Relaxed structures: Cmcm Hf3AlN(001) on Fd-3m C(111)

4 cells of Hf3AlN(001) on 14 of C(111), with [100] along [2-31]; the film is strained by +1.8% and +1.0% in the plane and −0.7% along its normal. The learned potential PET-MAD placed the film on the substrate, for up to three pairs of terminations. DFT then relaxed up to 6 Å on each side of the interface, with the rest of the substrate held and the rest of the film rigid, and the same atoms of each slab alone.

The interface (12 Al, 196 C, 14 H, 36 Hf and 12 N atoms), relaxed in r2SCAN+rVV10:
270
Lattice="-1.2582 6.5379 0 -11.324 -2.1793 0 0 0 40.32" pbc="T T F"
H -10.064 -1.453 6.528
H -7.548 -1.453 6.528
H -11.322 0.726 6.528
H -8.806 0.726 6.528
H -6.29 0.726 6.528
H -3.773 0.726 6.528
H -1.257 0.726 6.528
H -10.064 2.905 6.528
H -7.548 2.905 6.528
H -5.031 2.905 6.528
H -2.515 2.905 6.528
H -6.29 5.085 6.528
H -3.773 5.085 6.528
H -1.257 5.085 6.528
C -10.065 -1.453 7.628
C -7.549 -1.453 7.628
C -11.324 0.726 7.628
C -8.807 0.726 7.628
C -6.291 0.726 7.628
C -3.774 0.726 7.628
C -1.258 0.726 7.628
C -10.065 2.905 7.628
C -7.549 2.905 7.628
C -5.032 2.905 7.628
C -2.516 2.905 7.628
C -6.291 5.085 7.628
C -3.774 5.085 7.628
C -1.258 5.085 7.628
C -11.323 -0.727 8.112
C -8.807 -0.727 8.112
C -6.29 -0.727 8.112
C -10.065 1.452 8.112
C -7.549 1.452 8.112
C -5.032 1.452 8.112
C -2.516 1.452 8.112
C -11.323 3.632 8.112
C -8.807 3.632 8.112
C -6.291 3.631 8.112
C -3.774 3.632 8.112
C -1.258 3.631 8.112
C -5.032 5.811 8.112
C -2.516 5.811 8.112
C -11.324 -0.727 9.654
C -8.807 -0.727 9.654
C -6.291 -0.727 9.654
C -3.775 -0.727 9.654
C -10.066 1.453 9.654
C -7.549 1.452 9.654
C -5.033 1.453 9.654
C -2.516 1.452 9.654
C -11.324 3.632 9.654
C -8.807 3.632 9.654
C -6.291 3.632 9.654
C -3.775 3.632 9.654
C -1.258 3.632 9.654
C -2.516 5.811 9.654
C -10.066 -0.001 10.166
C -7.549 -0.001 10.166
C -5.033 -0.001 10.166
C -2.516 -0.001 10.166
C 0 0 10.166
C -11.324 2.179 10.166
C -8.807 2.179 10.166
C -6.291 2.179 10.166
C -3.774 2.179 10.166
C -1.258 2.179 10.166
C -10.066 4.358 10.166
C -7.549 4.358 10.166
C -5.033 4.358 10.166
C -2.516 4.358 10.166
C -10.066 0 11.704
C -7.549 0 11.704
C -5.033 0 11.704
C -2.517 0 11.704
C 0 0 11.704
C -11.324 2.179 11.704
C -8.808 2.179 11.704
C -6.291 2.179 11.704
C -3.775 2.179 11.704
C -1.258 2.179 11.704
C -10.066 4.359 11.704
C -7.549 4.359 11.704
C -5.033 4.359 11.704
C -2.517 4.359 11.704
C -10.066 -1.453 12.218
C -7.549 -1.453 12.218
C -11.324 0.726 12.218
C -8.808 0.726 12.218
C -6.291 0.726 12.218
C -3.775 0.726 12.218
C -1.258 0.726 12.218
C -10.066 2.906 12.218
C -7.549 2.906 12.218
C -5.033 2.906 12.218
C -2.517 2.906 12.218
C -6.291 5.085 12.218
C -3.775 5.085 12.218
C -1.258 5.085 12.218
C -10.066 -1.453 13.759
C -7.549 -1.453 13.759
C -11.324 0.726 13.759
C -8.808 0.726 13.759
C -6.291 0.726 13.759
C -3.775 0.726 13.759
C -1.258 0.726 13.759
C -10.066 2.906 13.759
C -7.549 2.906 13.759
C -5.033 2.906 13.759
C -2.517 2.906 13.759
C -6.291 5.085 13.759
C -3.775 5.085 13.759
C -1.258 5.085 13.759
C -11.324 -0.726 14.272
C -8.808 -0.726 14.272
C -6.291 -0.726 14.272
C -3.775 -0.726 14.272
C -10.066 1.453 14.272
C -7.549 1.453 14.272
C -5.033 1.453 14.272
C -2.517 1.453 14.272
C -11.324 3.632 14.272
C -8.808 3.632 14.272
C -6.291 3.632 14.272
C -3.775 3.632 14.272
C -1.258 3.632 14.272
C -2.517 5.811 14.272
C -11.324 -0.726 15.813
C -8.808 -0.726 15.813
C -6.291 -0.726 15.813
C -3.775 -0.726 15.813
C -10.066 1.453 15.813
C -7.549 1.453 15.813
C -5.033 1.453 15.813
C -2.517 1.453 15.813
C -11.324 3.632 15.813
C -8.808 3.632 15.813
C -6.291 3.632 15.813
C -3.775 3.632 15.813
C -1.258 3.632 15.813
C -2.517 5.811 15.813
C -10.066 0 16.327
C -7.549 0 16.327
C -5.033 0 16.327
C -2.517 0 16.327
C 0 0 16.327
C -11.324 2.179 16.327
C -8.808 2.179 16.327
C -6.291 2.179 16.327
C -3.775 2.179 16.327
C -1.258 2.179 16.327
C -10.066 4.359 16.327
C -7.549 4.359 16.327
C -5.033 4.359 16.327
C -2.517 4.359 16.327
C -11.318 -2.176 17.883
C -10.066 0 17.877
C -7.548 0 17.882
C -5.03 -0.011 17.869
C -2.514 -0.002 17.867
C -11.323 2.182 17.876
C -8.816 2.175 17.878
C -6.288 2.176 17.88
C -3.775 2.168 17.857
C -1.258 2.189 17.864
C -10.066 4.359 17.889
C -7.546 4.351 17.883
C -5.031 4.351 17.868
C -2.522 4.357 17.864
C -2.529 2.902 18.35
C -7.549 -1.453 18.387
C -10.063 -1.449 18.405
C -11.321 0.74 18.378
C -8.814 0.72 18.383
C -6.279 0.724 18.381
C -3.777 0.713 18.362
C -1.251 0.743 18.361
C -10.067 2.906 18.395
C -7.559 2.899 18.375
C -5.019 2.902 18.362
C -6.284 5.065 18.38
C -3.776 5.082 18.371
C -1.264 5.082 18.374
C -8.809 0.722 19.94
C -3.776 0.707 19.913
C -1.257 0.746 19.93
C -5.018 2.89 19.944
C -2.542 2.891 19.89
C -3.78 5.095 19.938
C -10.071 -1.454 20.007
C -6.264 0.723 19.956
C -11.329 0.754 19.956
C -10.067 2.905 19.971
C -7.54 2.881 19.955
C -6.268 5.049 19.969
C -8.799 5.086 19.976
C -1.267 5.086 19.953
C -11.314 -0.674 20.445
C -6.234 -0.732 20.393
C -7.549 1.407 20.409
C -4.993 1.446 20.43
C -2.56 1.439 20.359
C -6.275 3.571 20.418
C -3.75 3.642 20.437
C -1.315 3.603 20.402
C -5.019 5.796 20.432
C -2.539 5.863 20.385
C -8.81 -0.71 20.488
C -10.053 1.457 20.472
C -11.33 3.615 20.464
C -8.818 3.642 20.491
Hf -1.435 1.605 22.214
Hf -2.24 4.744 22.217
Hf -7.167 -0.792 22.346
Hf -7.685 2.531 22.324
Hf -4.899 2.922 22.422
Hf -4.27 -0.2 22.588
Hf -10.058 0.109 22.579
Hf -10.7 3.313 22.638
N -11.189 -1.973 22.938
N -6.057 0.98 22.93
N -11.749 1.457 22.946
N -6.631 4.53 22.906
Al -3.068 1.554 24.704
Al -3.743 4.723 24.71
Al -8.457 -1.26 24.824
Al -9.058 2.069 24.819
Hf -0.367 0.265 24.93
Hf -6.4 0.955 24.948
Hf -0.958 3.56 24.946
Hf -6.979 4.174 24.918
Hf -4.107 -0.375 26.705
Hf -10.085 0.146 26.721
Hf -4.745 2.889 26.723
Hf -10.722 3.418 26.763
N -11.216 -1.756 27.119
N -5.868 0.968 27.119
N -11.845 1.513 27.119
N -6.497 4.237 27.119
Hf -6.998 -0.943 27.498
Hf -1.651 1.781 27.498
Hf -7.627 2.326 27.498
Hf -2.28 5.05 27.498
Hf -10.736 -1.66 29.309
Al -2.786 -0.132 29.297
Al -8.762 0.413 29.297
Hf -5.388 1.064 29.309
Hf -11.365 1.609 29.309
Al -3.415 3.137 29.297
Al -9.392 3.682 29.297
Hf -6.017 4.333 29.309
Hf -7.007 -0.943 31.113
Hf -1.659 1.781 31.113
Hf -7.636 2.326 31.113
Hf -2.288 5.05 31.113
N -11.235 -1.756 31.461
N -5.887 0.969 31.461
N -11.864 1.513 31.461
N -6.517 4.237 31.461
Hf -4.109 -0.385 31.875
Hf -10.086 0.16 31.875
Hf -4.738 2.884 31.875
Hf -10.715 3.429 31.875
Hf -0.39 0.329 33.573
Hf -6.367 0.874 33.573
Hf -1.02 3.598 33.573
Hf -6.996 4.143 33.573
Al -8.399 -1.214 33.788
Al -3.052 1.51 33.788
Al -9.028 2.055 33.788
Al -3.681 4.779 33.788

The strained slab of Cmcm Hf3AlN(001) alone (12 Al, 36 Hf and 12 N atoms), relaxed in r2SCAN+rVV10:
60
Lattice="-1.2582 6.5379 0 -11.324 -2.1793 0 0 0 25.6" pbc="T T F"
Hf -7.085 -0.943 7.13
Hf -1.738 1.781 7.131
Hf -7.714 2.326 7.131
Hf -2.366 5.05 7.131
N -11.336 -1.763 7.299
N -5.989 0.961 7.3
N -11.966 1.506 7.3
N -6.618 4.231 7.3
Hf -4.218 -0.393 7.77
Hf -10.195 0.152 7.769
Hf -4.848 2.876 7.77
Hf -10.823 3.421 7.769
Al -8.429 -1.203 9.581
Hf -0.461 0.331 9.61
Hf -6.438 0.875 9.61
Al -3.081 1.521 9.581
Al -9.058 2.065 9.581
Hf -1.09 3.599 9.609
Hf -7.068 4.144 9.61
Al -3.71 4.79 9.581
Hf -4.162 -0.382 11.421
Hf -10.139 0.162 11.421
Hf -4.792 2.887 11.421
Hf -10.768 3.432 11.421
N -11.268 -1.75 11.794
N -5.92 0.974 11.794
N -11.897 1.519 11.794
N -6.549 4.243 11.794
Hf -7.05 -0.938 12.173
Hf -1.702 1.786 12.173
Hf -7.679 2.331 12.173
Hf -2.331 5.055 12.173
Hf -10.787 -1.655 13.985
Al -2.837 -0.126 13.972
Al -8.814 0.418 13.972
Hf -5.44 1.07 13.985
Hf -11.416 1.614 13.985
Al -3.467 3.143 13.972
Al -9.443 3.688 13.972
Hf -6.069 4.339 13.985
Hf -7.058 -0.937 15.789
Hf -1.711 1.787 15.789
Hf -7.687 2.332 15.789
Hf -2.34 5.056 15.789
N -11.286 -1.75 16.136
N -5.939 0.974 16.136
N -11.915 1.519 16.136
N -6.568 4.243 16.136
Hf -4.161 -0.379 16.55
Hf -10.137 0.166 16.55
Hf -4.79 2.89 16.55
Hf -10.767 3.435 16.55
Hf -0.442 0.335 18.248
Hf -6.419 0.879 18.248
Hf -1.071 3.603 18.248
Hf -7.048 4.148 18.248
Al -8.451 -1.208 18.463
Al -3.103 1.516 18.463
Al -9.08 2.061 18.463
Al -3.732 4.785 18.463

The strained slab of Cmcm Hf3AlN(001) alone (12 Al, 36 Hf and 12 N atoms), relaxed in r2SCAN+rVV10:
60
Lattice="-1.2582 6.5379 0 -11.324 -2.1793 0 0 0 25.6" pbc="T T F"
Al -3.68 0.584 7.134
Al -9.656 1.128 7.135
Al -4.31 3.855 7.135
Al -10.286 4.4 7.134
Hf -0.342 1.227 7.35
Hf -6.317 1.772 7.35
Hf -0.97 4.497 7.35
Hf -6.948 5.042 7.349
Hf -7.948 -0.236 9.039
Hf -2.602 2.488 9.039
Hf -8.578 3.033 9.038
Hf -3.23 5.757 9.039
N -0.8 1.139 9.448
N -6.776 1.684 9.448
N -1.429 4.409 9.448
N -7.405 4.953 9.448
Hf -5.023 0.327 9.806
Hf -11 0.872 9.806
Hf -5.652 3.596 9.806
Hf -11.629 4.14 9.807
Al -9.249 -0.487 11.618
Hf -1.309 1.042 11.616
Hf -7.285 1.587 11.616
Al -3.901 2.237 11.618
Al -9.878 2.782 11.618
Hf -1.938 4.31 11.616
Hf -7.914 4.855 11.616
Al -4.53 5.506 11.618
Hf -5.032 0.324 13.436
Hf -11.008 0.869 13.436
Hf -5.661 3.593 13.436
Hf -11.637 4.138 13.436
N -0.813 1.136 13.809
N -6.79 1.681 13.809
N -1.442 4.405 13.809
N -7.419 4.949 13.809
Hf -7.918 -0.229 14.172
Hf -2.571 2.495 14.172
Hf -8.547 3.04 14.172
Hf -3.2 5.764 14.172
Al -3.671 0.586 16.013
Al -9.648 1.13 16.013
Hf -0.339 1.229 15.995
Hf -6.316 1.774 15.995
Al -4.3 3.854 16.013
Al -10.277 4.399 16.013
Hf -0.968 4.498 15.995
Hf -6.945 5.043 15.995
Hf -7.894 -0.223 17.854
Hf -2.547 2.501 17.854
Hf -8.523 3.046 17.854
Hf -3.176 5.77 17.854
N -0.759 1.147 18.299
N -6.735 1.692 18.299
N -1.388 4.417 18.299
N -7.364 4.961 18.299
Hf -5.016 0.323 18.464
Hf -10.992 0.867 18.464
Hf -5.645 3.592 18.464
Hf -11.622 4.136 18.464
